Relaxed crystal structures

Na2FeSe2 (Ibam), relaxed in r2SCAN:
{"group": "Ibam", "cell": {"a": 6.645, "b": 11.991, "c": 5.776}, "sites": [["Fe", "4a", 0, 0, 0.25], ["Na", "8j", 0.1613, 0.3573, 0], ["Se", "8j", 0.2168, 0.1144, 0]]}

MnFe4Se4 (P-43m), relaxed in r2SCAN:
{"group": "P-43m", "cell": {"a": 5.705}, "sites": [["Fe", "1a", 0, 0, 0], ["Fe", "3d", 0.5, 0, 0], ["Mn", "1b", 0.5, 0.5, 0.5], ["Se", "4e", 0.2521, 0.2521, 0.2521]]}

LiFe4Se4 (Cmm2), relaxed in r2SCAN:
{"group": "Cmm2", "cell": {"a": 7.995, "b": 8.147, "c": 5.675}, "sites": [["Li", "2a", 0, 0, 0], ["Fe", "2b", 0, 0.5, 0.0643], ["Fe", "2b", 0, 0.5, 0.5169], ["Fe", "4c", 0.25, 0.25, 0.5293], ["Se", "4d", 0.2338, 0, 0.2856], ["Se", "4e", 0, 0.2655, 0.7921]]}

Mn3FeSe5 (P1), relaxed in r2SCAN:
{"group": "P1", "cell": {"a": 6.869, "b": 6.939, "c": 5.705, "alpha": 65.53, "beta": 64.76, "gamma": 79.62}, "sites": [["Fe", "1a", 0, 0, 0], ["Mn", "1a", 0.2028, 0.5882, 0.6215], ["Mn", "1a", 0.4071, 0.2051, 0.2073], ["Mn", "1a", 0.6181, 0.7962, 0.7927], ["Se", "1a", 0.2967, 0.8998, 0.1533], ["Se", "1a", 0.5228, 0.4941, 0.7392], ["Se", "1a", 0.7164, 0.1059, 0.345], ["Se", "1a", 0.9042, 0.6978, 0.9763], ["Se", "1a", 0.0915, 0.2959, 0.5666]]}

Mn3FeSe5 (P1), relaxed in HSE06:
{"group": "P1", "cell": {"a": 6.75, "b": 7.046, "c": 6.046, "alpha": 64.91, "beta": 62.75, "gamma": 75.05}, "sites": [["Fe", "1a", 0, 0, 0], ["Mn", "1a", 0.2329, 0.5851, 0.597], ["Mn", "1a", 0.3839, 0.202, 0.2164], ["Mn", "1a", 0.6415, 0.794, 0.78], ["Se", "1a", 0.3046, 0.8961, 0.1488], ["Se", "1a", 0.5438, 0.4801, 0.7554], ["Se", "1a", 0.7074, 0.1021, 0.349], ["Se", "1a", 0.9353, 0.6962, 0.967], ["Se", "1a", 0.0654, 0.306, 0.5892]]}

FeGa2Se4 (I-42m), relaxed in r2SCAN:
{"group": "I-42m", "cell": {"a": 5.447, "c": 11.458}, "sites": [["Fe", "2a", 0, 0, 0], ["Ga", "4d", 0, 0.5, 0.25], ["Se", "8i", 0.2614, 0.2614, 0.121]]}

Li3Fe4Se4 (Cmm2), relaxed in r2SCAN:
{"group": "Cmm2", "cell": {"a": 8.238, "b": 8.291, "c": 5.729}, "sites": [["Li", "2a", 0, 0, 0], ["Li", "4c", 0.25, 0.25, 0.478], ["Fe", "2b", 0, 0.5, 0.5075], ["Fe", "2b", 0, 0.5, 0.9502], ["Fe", "4c", 0.25, 0.25, 0.9742], ["Se", "4d", 0.2633, 0, 0.2236], ["Se", "4e", 0, 0.2394, 0.7277]]}

Mn3FeSe5 (Cm), relaxed in r2SCAN:
{"group": "Cm", "cell": {"a": 6.815, "b": 3.762, "c": 16.135, "beta": 92.62}, "sites": [["Mn", "2a", 0, 0, 0], ["Mn", "2a", 0.0393, 0, 0.5601], ["Mn", "2a", 0.339, 0, 0.766], ["Fe", "2a", 0.3462, 0, 0.3305], ["Se", "2a", 0.0153, 0, 0.8439], ["Se", "2a", 0.0207, 0, 0.2747], ["Se", "2a", 0.3364, 0, 0.0643], ["Se", "2a", 0.3637, 0, 0.4767], ["Se", "2a", 0.7365, 0, 0.6583]]}

Mn3FeSe5 (I-4m2), relaxed in r2SCAN:
{"group": "I-4m2", "cell": {"a": 3.773, "c": 27.226}, "sites": [["Mn", "2a", 0, 0, 0], ["Mn", "4e", 0, 0, 0.3961], ["Fe", "2c", 0, 0.5, 0.25], ["Se", "2b", 0, 0, 0.5], ["Se", "4e", 0, 0, 0.0946], ["Se", "4e", 0, 0, 0.3015]]}
